Relaxed structures from a DFT study of interstitial H at the threading edge (a-type) dislocation in GaN (P63mc)

They can include metastable forms and reference structures, such as a clean host or a free molecule. Learned potentials proposed many of the starting structures, and made any amorphous part.

The defect in the perfect supercell (Ga336HN336, charge +3), relaxed in r2SCAN:
673
Lattice="17.5099 -19.2996 0 20.6935 19.2996 0 0 0 10.3674" pbc="T T T"
Ga 17.51 -17.528 0.018
Ga 22.327 -14.703 0.002
Ga 14.314 -11.937 0.001
Ga 17.51 -11.945 0.016
Ga 20.706 -11.937 0.001
Ga 23.885 -11.945 -0.001
Ga 15.918 -9.19 0.001
Ga 19.102 -9.19 0.002
Ga 3.208 1.829 0.003
Ga 34.995 1.828 0.003
Ga 33.387 4.596 0.002
Ga 15.769 -14.686 0.078
Ga 19.25 -14.687 0.078
N 17.51 -17.441 1.936
N 9.55 -9.192 1.949
N 25.47 -9.191 1.95
N 7.959 -6.435 1.948
N 11.143 -6.435 1.949
N 23.877 -6.434 1.949
N 27.061 -6.435 1.948
N 30.245 -6.435 1.947
N 6.367 -3.678 1.947
N 9.551 -3.678 1.948
N 12.735 -3.678 1.949
N 15.918 -3.678 1.949
N 19.102 -3.678 1.949
N 22.285 -3.678 1.949
N 25.469 -3.678 1.948
N 28.652 -3.678 1.947
N 31.836 -3.679 1.946
N 1.591 -0.912 1.943
N 4.777 -0.921 1.948
N 7.96 -0.921 1.948
N 11.144 -0.921 1.948
N 14.327 -0.921 1.949
N 17.51 -0.92 1.949
N 20.694 -0.92 1.948
N 23.877 -0.921 1.948
N 27.06 -0.921 1.948
N 30.243 -0.922 1.947
N 33.426 -0.922 1.947
N 36.612 -0.912 1.943
N 9.553 1.837 1.949
N 12.736 1.837 1.949
N 15.919 1.837 1.948
N 19.102 1.837 1.948
N 22.285 1.837 1.948
N 25.468 1.836 1.948
N 28.65 1.836 1.948
N 31.833 1.836 1.949
N 11.146 4.594 1.949
N 14.328 4.594 1.948
N 17.51 4.594 1.948
N 20.693 4.594 1.948
N 23.876 4.594 1.948
N 27.058 4.594 1.948
N 30.239 4.595 1.95
N 9.553 7.352 1.949
N 12.736 7.351 1.948
N 15.919 7.351 1.948
N 19.102 7.351 1.947
N 22.285 7.351 1.947
N 25.468 7.351 1.947
N 28.651 7.352 1.948
N 11.144 10.108 1.948
N 14.327 10.108 1.947
N 17.51 10.108 1.947
N 20.694 10.109 1.946
N 23.876 10.109 1.947
N 27.06 10.108 1.947
N 15.919 12.866 1.946
N 19.102 12.867 1.946
N 22.285 12.867 1.946
N 25.468 12.866 1.946
N 17.511 15.625 1.945
N 20.694 15.627 1.945
N 23.876 15.625 1.946
N 15.903 -14.707 1.986
N 19.117 -14.707 1.986
N 22.293 -14.705 1.954
N 17.51 -11.952 1.962
N 11.14 -11.948 1.951
N 14.324 -11.949 1.953
N 20.696 -11.948 1.953
N 23.88 -11.948 1.952
N 12.734 -9.192 1.951
N 15.918 -9.194 1.954
N 19.102 -9.193 1.954
N 22.286 -9.191 1.951
N 14.327 -6.435 1.95
N 17.51 -6.435 1.951
N 20.693 -6.435 1.95
N 3.19 1.838 1.951
N 6.371 1.837 1.95
N 35.013 1.838 1.951
N 7.964 4.595 1.95
N 33.42 4.594 1.953
Ga 14.298 -15.634 2.612
Ga 17.51 -15.614 2.601
Ga 20.722 -15.634 2.612
Ga 12.727 -12.865 2.593
Ga 15.912 -12.85 2.608
Ga 19.108 -12.85 2.607
Ga 22.293 -12.864 2.594
Ga 11.14 -10.108 2.59
Ga 14.323 -10.105 2.593
Ga 17.51 -10.104 2.597
Ga 20.697 -10.105 2.594
Ga 23.88 -10.108 2.59
Ga 27.063 -10.109 2.588
Ga 9.55 -7.353 2.588
Ga 12.733 -7.351 2.589
Ga 15.918 -7.351 2.591
Ga 19.102 -7.351 2.591
Ga 22.286 -7.351 2.59
Ga 25.47 -7.352 2.588
Ga 28.653 -7.353 2.587
Ga 4.775 -4.596 2.585
Ga 7.959 -4.597 2.587
Ga 11.143 -4.596 2.588
Ga 14.326 -4.596 2.589
Ga 17.51 -4.595 2.589
Ga 20.694 -4.595 2.589
Ga 23.877 -4.595 2.588
Ga 27.061 -4.596 2.587
Ga 30.244 -4.597 2.586
Ga 3.186 -1.84 2.585
Ga 6.371 -1.842 2.587
Ga 9.553 -1.84 2.588
Ga 12.735 -1.839 2.588
Ga 15.918 -1.839 2.588
Ga 19.102 -1.839 2.588
Ga 22.285 -1.839 2.588
Ga 25.468 -1.839 2.587
Ga 28.651 -1.841 2.587
Ga 31.833 -1.843 2.586
Ga 35.017 -1.84 2.585
Ga 1.604 0.918 2.586
Ga 4.787 0.912 2.59
Ga 7.965 0.916 2.588
Ga 11.145 0.917 2.588
Ga 14.327 0.918 2.588
Ga 17.51 0.918 2.588
Ga 20.693 0.918 2.587
Ga 23.876 0.918 2.587
Ga 27.058 0.917 2.587
Ga 30.239 0.915 2.588
Ga 33.417 0.912 2.59
Ga 36.599 0.918 2.586
Ga 6.38 3.674 2.592
Ga 9.557 3.675 2.589
Ga 12.737 3.675 2.588
Ga 15.919 3.676 2.587
Ga 19.102 3.676 2.587
Ga 22.284 3.676 2.587
Ga 25.466 3.675 2.587
Ga 28.647 3.675 2.588
Ga 31.824 3.673 2.592
Ga 7.964 6.434 2.59
Ga 11.145 6.433 2.588
Ga 14.328 6.433 2.587
Ga 17.51 6.433 2.587
Ga 20.693 6.433 2.586
Ga 23.876 6.433 2.587
Ga 27.058 6.433 2.587
Ga 30.239 6.433 2.589
Ga 12.736 9.19 2.587
Ga 15.919 9.19 2.586
Ga 19.102 9.19 2.586
Ga 22.285 9.19 2.586
Ga 25.467 9.19 2.586
Ga 28.65 9.191 2.587
Ga 14.327 11.947 2.586
Ga 17.511 11.947 2.585
Ga 20.693 11.947 2.585
Ga 23.876 11.947 2.585
Ga 27.059 11.947 2.586
Ga 15.918 14.703 2.585
Ga 19.102 14.703 2.584
Ga 22.285 14.703 2.584
Ga 20.693 17.46 2.584
N 12.733 -12.869 4.546
N 22.287 -12.868 4.546
N 11.142 -10.111 4.542
N 14.326 -10.111 4.546
N 17.51 -10.114 4.549
N 20.694 -10.111 4.546
N 23.878 -10.111 4.543
N 27.061 -10.111 4.541
N 9.551 -7.354 4.54
N 12.735 -7.354 4.542
N 15.919 -7.355 4.544
N 19.102 -7.355 4.544
N 22.285 -7.354 4.542
N 25.469 -7.354 4.541
N 28.653 -7.354 4.54
N 4.776 -4.597 4.538
N 7.96 -4.598 4.539
N 11.143 -4.597 4.54
N 14.327 -4.597 4.541
N 17.51 -4.597 4.542
N 20.693 -4.597 4.541
N 23.877 -4.597 4.54
N 27.06 -4.598 4.54
N 30.244 -4.598 4.539
N 3.185 -1.84 4.537
N 6.369 -1.841 4.54
N 9.552 -1.841 4.54
N 12.735 -1.84 4.54
N 15.919 -1.84 4.541
N 19.102 -1.84 4.541
N 22.285 -1.84 4.54
N 25.468 -1.84 4.54
N 28.651 -1.841 4.539
N 31.834 -1.842 4.539
N 35.019 -1.84 4.537
N 1.596 0.917 4.534
N 4.779 0.916 4.542
N 7.962 0.916 4.541
N 11.145 0.916 4.54
N 14.327 0.917 4.54
N 17.51 0.917 4.54
N 20.693 0.917 4.54
N 23.876 0.917 4.54
N 27.059 0.916 4.54
N 30.242 0.916 4.54
N 33.424 0.915 4.541
N 36.608 0.917 4.533
N 6.373 3.673 4.544
N 9.554 3.674 4.541
N 12.736 3.674 4.54
N 15.919 3.674 4.54
N 19.102 3.674 4.54
N 22.285 3.674 4.539
N 25.467 3.674 4.54
N 28.649 3.673 4.54
N 31.831 3.673 4.543
N 7.961 6.431 4.542
N 11.144 6.431 4.541
N 14.327 6.431 4.54
N 17.51 6.431 4.539
N 20.694 6.431 4.539
N 23.877 6.431 4.539
N 27.06 6.431 4.54
N 30.243 6.431 4.542
N 12.735 9.188 4.54
N 15.919 9.188 4.539
N 19.102 9.188 4.538
N 22.285 9.188 4.538
N 25.469 9.189 4.539
N 28.652 9.189 4.54
N 14.327 11.945 4.539
N 17.51 11.945 4.538
N 20.694 11.946 4.538
N 23.877 11.946 4.538
N 27.061 11.946 4.539
N 15.918 14.702 4.538
N 19.102 14.703 4.537
N 22.285 14.704 4.537
N 20.694 17.462 4.537
N 14.316 -15.629 4.553
N 17.51 -15.626 4.551
N 20.704 -15.628 4.554
N 15.916 -12.865 4.554
N 19.104 -12.865 4.553
Ga 17.51 -17.48 5.155
Ga 15.904 -14.702 5.171
Ga 19.116 -14.702 5.171
Ga 22.299 -14.704 5.187
Ga 11.138 -11.947 5.182
Ga 14.319 -11.945 5.187
Ga 17.51 -11.946 5.192
Ga 20.701 -11.944 5.187
Ga 23.883 -11.947 5.182
Ga 9.55 -9.192 5.18
Ga 12.732 -9.19 5.182
Ga 15.918 -9.19 5.185
Ga 19.103 -9.19 5.185
Ga 22.288 -9.19 5.182
Ga 25.471 -9.191 5.181
Ga 7.959 -6.436 5.179
Ga 11.143 -6.435 5.18
Ga 14.327 -6.435 5.181
Ga 17.51 -6.435 5.182
Ga 20.694 -6.435 5.181
Ga 23.877 -6.435 5.18
Ga 27.061 -6.436 5.179
Ga 30.244 -6.437 5.178
Ga 6.369 -3.681 5.178
Ga 9.552 -3.68 5.179
Ga 12.736 -3.679 5.18
Ga 15.919 -3.679 5.18
Ga 19.102 -3.678 5.18
Ga 22.285 -3.679 5.18
Ga 25.468 -3.679 5.179
Ga 28.652 -3.68 5.178
Ga 31.835 -3.681 5.178
Ga 1.594 -0.928 5.175
Ga 4.78 -0.926 5.178
Ga 7.962 -0.923 5.179
Ga 11.145 -0.923 5.18
Ga 14.327 -0.922 5.18
Ga 17.51 -0.922 5.18
Ga 20.693 -0.922 5.179
Ga 23.876 -0.922 5.179
Ga 27.059 -0.923 5.179
Ga 30.242 -0.924 5.178
Ga 33.424 -0.926 5.178
Ga 36.609 -0.928 5.175
Ga 3.192 1.83 5.182
Ga 6.374 1.834 5.181
Ga 9.555 1.835 5.18
Ga 12.736 1.835 5.18
Ga 15.919 1.835 5.179
Ga 19.102 1.835 5.179
Ga 22.285 1.835 5.179
Ga 25.467 1.835 5.179
Ga 28.649 1.835 5.179
Ga 31.83 1.834 5.18
Ga 35.011 1.83 5.181
Ga 7.966 4.594 5.181
Ga 11.146 4.593 5.18
Ga 14.328 4.593 5.179
Ga 17.511 4.593 5.179
Ga 20.693 4.593 5.179
Ga 23.876 4.593 5.179
Ga 27.058 4.593 5.179
Ga 30.237 4.593 5.18
Ga 33.414 4.596 5.186
Ga 15.919 7.35 5.179
Ga 19.102 7.35 5.178
Ga 9.554 7.351 5.181
Ga 12.736 7.35 5.179
Ga 22.285 7.35 5.178
Ga 25.468 7.35 5.178
Ga 28.65 7.351 5.18
Ga 11.143 10.107 5.179
Ga 14.327 10.107 5.178
Ga 17.51 10.107 5.178
Ga 20.694 10.107 5.178
Ga 23.877 10.107 5.178
Ga 27.06 10.107 5.179
Ga 15.918 12.863 5.177
Ga 19.102 12.863 5.177
Ga 22.285 12.863 5.177
Ga 25.469 12.863 5.178
Ga 17.509 15.618 5.176
Ga 20.694 15.618 5.176
Ga 23.878 15.618 5.176
N 17.51 -17.497 7.115
N 15.913 -14.714 7.131
N 19.107 -14.714 7.131
N 22.291 -14.706 7.139
N 14.324 -11.952 7.141
N 17.51 -11.958 7.148
N 20.696 -11.952 7.141
N 11.14 -11.949 7.135
N 23.88 -11.948 7.135
N 9.55 -9.192 7.133
N 12.734 -9.193 7.135
N 15.919 -9.195 7.138
N 19.101 -9.195 7.138
N 22.286 -9.192 7.135
N 25.47 -9.191 7.133
N 7.959 -6.435 7.131
N 11.143 -6.435 7.133
N 14.327 -6.436 7.134
N 17.51 -6.436 7.135
N 20.693 -6.436 7.134
N 23.877 -6.435 7.133
N 27.061 -6.435 7.132
N 30.245 -6.436 7.131
N 6.368 -3.679 7.131
N 9.552 -3.679 7.132
N 12.735 -3.678 7.133
N 15.918 -3.678 7.133
N 19.102 -3.678 7.133
N 22.285 -3.678 7.133
N 25.469 -3.678 7.132
N 28.652 -3.679 7.131
N 31.836 -3.679 7.13
N 1.594 -0.923 7.13
N 4.778 -0.922 7.131
N 7.961 -0.922 7.132
N 11.144 -0.921 7.132
N 14.327 -0.921 7.132
N 17.51 -0.921 7.132
N 20.693 -0.921 7.132
N 23.877 -0.921 7.132
N 27.06 -0.921 7.131
N 30.243 -0.922 7.131
N 33.426 -0.923 7.13
N 36.609 -0.923 7.13
N 3.188 1.834 7.135
N 6.371 1.836 7.134
N 9.553 1.836 7.133
N 12.736 1.837 7.132
N 15.919 1.837 7.132
N 19.102 1.837 7.132
N 22.285 1.837 7.132
N 25.468 1.836 7.131
N 28.65 1.836 7.132
N 31.833 1.835 7.133
N 35.016 1.834 7.135
N 7.964 4.594 7.134
N 11.145 4.594 7.132
N 14.328 4.594 7.132
N 17.51 4.594 7.132
N 20.693 4.594 7.131
N 23.876 4.594 7.131
N 27.058 4.594 7.131
N 30.24 4.594 7.133
N 33.422 4.593 7.139
N 9.553 7.351 7.133
N 12.736 7.351 7.132
N 15.919 7.351 7.131
N 19.102 7.351 7.131
N 22.285 7.351 7.131
N 25.468 7.351 7.131
N 28.651 7.351 7.132
N 11.143 10.108 7.132
N 14.327 10.108 7.131
N 17.51 10.108 7.13
N 20.694 10.108 7.13
N 23.877 10.108 7.13
N 27.06 10.108 7.131
N 15.918 12.864 7.13
N 19.102 12.865 7.13
N 22.285 12.866 7.13
N 25.469 12.865 7.13
N 17.509 15.621 7.129
N 20.694 15.623 7.129
N 23.878 15.621 7.13
Ga 17.51 -15.669 7.635
Ga 14.313 -15.63 7.767
Ga 20.707 -15.629 7.767
Ga 12.726 -12.866 7.776
Ga 15.909 -12.868 7.771
Ga 19.111 -12.867 7.771
Ga 22.294 -12.866 7.777
Ga 11.14 -10.109 7.773
Ga 14.324 -10.107 7.774
Ga 17.51 -10.11 7.778
Ga 20.696 -10.107 7.775
Ga 23.88 -10.108 7.774
Ga 27.063 -10.109 7.772
Ga 9.55 -7.353 7.771
Ga 12.734 -7.352 7.773
Ga 15.918 -7.353 7.774
Ga 19.102 -7.352 7.774
Ga 22.286 -7.352 7.773
Ga 25.47 -7.352 7.772
Ga 28.653 -7.353 7.771
Ga 4.776 -4.598 7.769
Ga 7.96 -4.598 7.77
Ga 11.143 -4.597 7.772
Ga 14.327 -4.596 7.772
Ga 17.51 -4.596 7.773
Ga 20.693 -4.596 7.772
Ga 23.877 -4.596 7.772
Ga 27.061 -4.596 7.771
Ga 30.244 -4.598 7.77
Ga 3.189 -1.844 7.767
Ga 6.371 -1.843 7.77
Ga 9.553 -1.841 7.771
Ga 12.735 -1.84 7.772
Ga 15.918 -1.839 7.772
Ga 19.102 -1.839 7.772
Ga 22.285 -1.839 7.771
Ga 25.468 -1.839 7.771
Ga 28.651 -1.841 7.77
Ga 31.832 -1.843 7.769
Ga 35.015 -1.845 7.766
Ga 1.604 0.906 7.759
Ga 4.786 0.912 7.77
Ga 7.965 0.915 7.771
Ga 11.145 0.917 7.772
Ga 14.327 0.918 7.772
Ga 17.51 0.918 7.771
Ga 20.693 0.918 7.771
Ga 23.876 0.918 7.771
Ga 27.058 0.917 7.771
Ga 30.239 0.915 7.771
Ga 33.418 0.912 7.77
Ga 36.599 0.906 7.759
Ga 6.378 3.673 7.772
Ga 9.556 3.675 7.772
Ga 12.737 3.675 7.771
Ga 15.919 3.676 7.771
Ga 19.102 3.676 7.771
Ga 22.284 3.676 7.771
Ga 25.466 3.675 7.771
Ga 28.647 3.674 7.771
Ga 31.825 3.673 7.771
Ga 7.964 6.433 7.773
Ga 11.145 6.433 7.772
Ga 14.328 6.433 7.771
Ga 17.51 6.433 7.77
Ga 20.693 6.433 7.77
Ga 23.876 6.433 7.77
Ga 27.058 6.433 7.771
Ga 30.239 6.433 7.772
Ga 12.736 9.19 7.771
Ga 15.919 9.19 7.77
Ga 19.102 9.19 7.769
Ga 22.285 9.19 7.769
Ga 25.467 9.19 7.77
Ga 28.65 9.19 7.771
Ga 14.327 11.946 7.77
Ga 17.51 11.946 7.769
Ga 20.693 11.946 7.769
Ga 23.876 11.946 7.769
Ga 27.06 11.946 7.77
Ga 15.917 14.701 7.769
Ga 19.101 14.702 7.768
Ga 22.285 14.702 7.768
Ga 20.693 17.456 7.765
H 17.508 -14.499 9.397
N 14.288 -15.637 9.726
N 20.732 -15.636 9.726
N 17.51 -15.492 9.678
N 12.731 -12.869 9.73
N 15.916 -12.887 9.738
N 19.104 -12.886 9.738
N 22.289 -12.868 9.73
N 11.142 -10.11 9.726
N 14.327 -10.11 9.727
N 17.51 -10.12 9.732
N 20.693 -10.11 9.728
N 23.878 -10.11 9.726
N 27.061 -10.111 9.725
N 9.551 -7.354 9.724
N 12.735 -7.354 9.726
N 15.919 -7.357 9.727
N 19.101 -7.356 9.727
N 22.285 -7.354 9.726
N 25.469 -7.354 9.724
N 28.653 -7.354 9.723
N 4.774 -4.594 9.722
N 7.96 -4.598 9.723
N 11.144 -4.598 9.724
N 14.327 -4.598 9.725
N 17.51 -4.598 9.725
N 20.693 -4.598 9.725
N 23.877 -4.597 9.724
N 27.06 -4.598 9.723
N 30.244 -4.598 9.722
N 3.183 -1.832 9.721
N 6.37 -1.842 9.723
N 9.553 -1.841 9.724
N 12.736 -1.841 9.724
N 15.919 -1.84 9.725
N 19.102 -1.84 9.724
N 22.285 -1.84 9.724
N 25.468 -1.841 9.723
N 28.651 -1.842 9.723
N 31.834 -1.842 9.722
N 35.021 -1.832 9.721
N 1.59 0.946 9.719
N 4.783 0.913 9.724
N 7.964 0.915 9.724
N 11.145 0.916 9.724
N 14.328 0.917 9.724
N 17.51 0.917 9.724
N 20.693 0.917 9.724
N 23.876 0.917 9.723
N 27.058 0.916 9.723
N 30.24 0.914 9.723
N 33.421 0.913 9.723
N 36.613 0.946 9.718
N 6.385 3.67 9.725
N 9.558 3.673 9.724
N 12.738 3.674 9.724
N 15.919 3.674 9.724
N 19.102 3.674 9.723
N 22.284 3.674 9.723
N 25.466 3.674 9.723
N 28.646 3.673 9.723
N 31.819 3.67 9.724
N 7.962 6.431 9.726
N 11.145 6.431 9.724
N 14.327 6.431 9.723
N 17.511 6.431 9.723
N 20.694 6.432 9.723
N 23.876 6.431 9.723
N 27.059 6.432 9.723
N 30.242 6.431 9.725
N 12.735 9.189 9.723
N 15.919 9.189 9.723
N 19.102 9.189 9.722
N 22.285 9.189 9.722
N 25.468 9.189 9.723
N 28.652 9.189 9.724
N 14.327 11.946 9.723
N 17.511 11.947 9.722
N 20.694 11.947 9.722
N 23.877 11.947 9.722
N 27.06 11.947 9.723
N 15.919 14.705 9.722
N 19.103 14.707 9.721
N 22.285 14.707 9.721
N 20.694 17.47 9.72
Ga 11.135 -11.945 10.366
Ga 9.549 -9.191 10.364
Ga 12.732 -9.189 10.366
Ga 22.288 -9.189 10.366
Ga 25.471 -9.191 10.364
Ga 7.959 -6.436 10.362
Ga 11.143 -6.435 10.364
Ga 14.327 -6.435 10.365
Ga 17.51 -6.434 10.366
Ga 20.693 -6.435 10.365
Ga 23.877 -6.435 10.364
Ga 27.061 -6.436 10.363
Ga 30.244 -6.437 10.362
Ga 6.369 -3.681 10.362
Ga 9.553 -3.68 10.363
Ga 12.736 -3.679 10.364
Ga 15.919 -3.679 10.364
Ga 19.102 -3.678 10.364
Ga 22.285 -3.679 10.363
Ga 25.468 -3.679 10.363
Ga 28.651 -3.68 10.362
Ga 31.834 -3.681 10.361
Ga 1.595 -0.925 10.36
Ga 4.783 -0.926 10.363
Ga 7.963 -0.924 10.363
Ga 11.145 -0.923 10.363
Ga 14.328 -0.922 10.363
Ga 17.51 -0.922 10.363
Ga 20.693 -0.922 10.363
Ga 23.876 -0.922 10.363
Ga 27.059 -0.923 10.362
Ga 30.24 -0.925 10.362
Ga 33.421 -0.927 10.363
Ga 36.609 -0.925 10.36
Ga 6.379 1.832 10.365
Ga 9.556 1.834 10.364
Ga 12.737 1.835 10.363
Ga 15.919 1.835 10.363
Ga 19.102 1.835 10.363
Ga 22.285 1.835 10.363
Ga 25.467 1.835 10.362
Ga 28.648 1.834 10.363
Ga 31.825 1.832 10.364
Ga 7.974 4.594 10.365
Ga 11.148 4.593 10.364
Ga 14.329 4.593 10.363
Ga 17.511 4.593 10.363
Ga 20.693 4.593 10.362
Ga 23.875 4.593 10.362
Ga 27.055 4.593 10.363
Ga 30.23 4.594 10.365
Ga 9.555 7.352 10.364
Ga 12.736 7.351 10.363
Ga 15.919 7.35 10.362
Ga 19.102 7.35 10.362
Ga 22.285 7.35 10.362
Ga 25.467 7.351 10.362
Ga 28.649 7.352 10.363
Ga 11.144 10.107 10.363
Ga 14.327 10.107 10.362
Ga 17.511 10.108 10.361
Ga 20.694 10.108 10.361
Ga 23.877 10.108 10.361
Ga 27.06 10.108 10.362
Ga 15.919 12.864 10.361
Ga 19.102 12.865 10.36
Ga 22.285 12.865 10.36
Ga 25.468 12.865 10.361
Ga 17.51 15.621 10.36
Ga 20.694 15.622 10.36
Ga 23.877 15.622 10.361
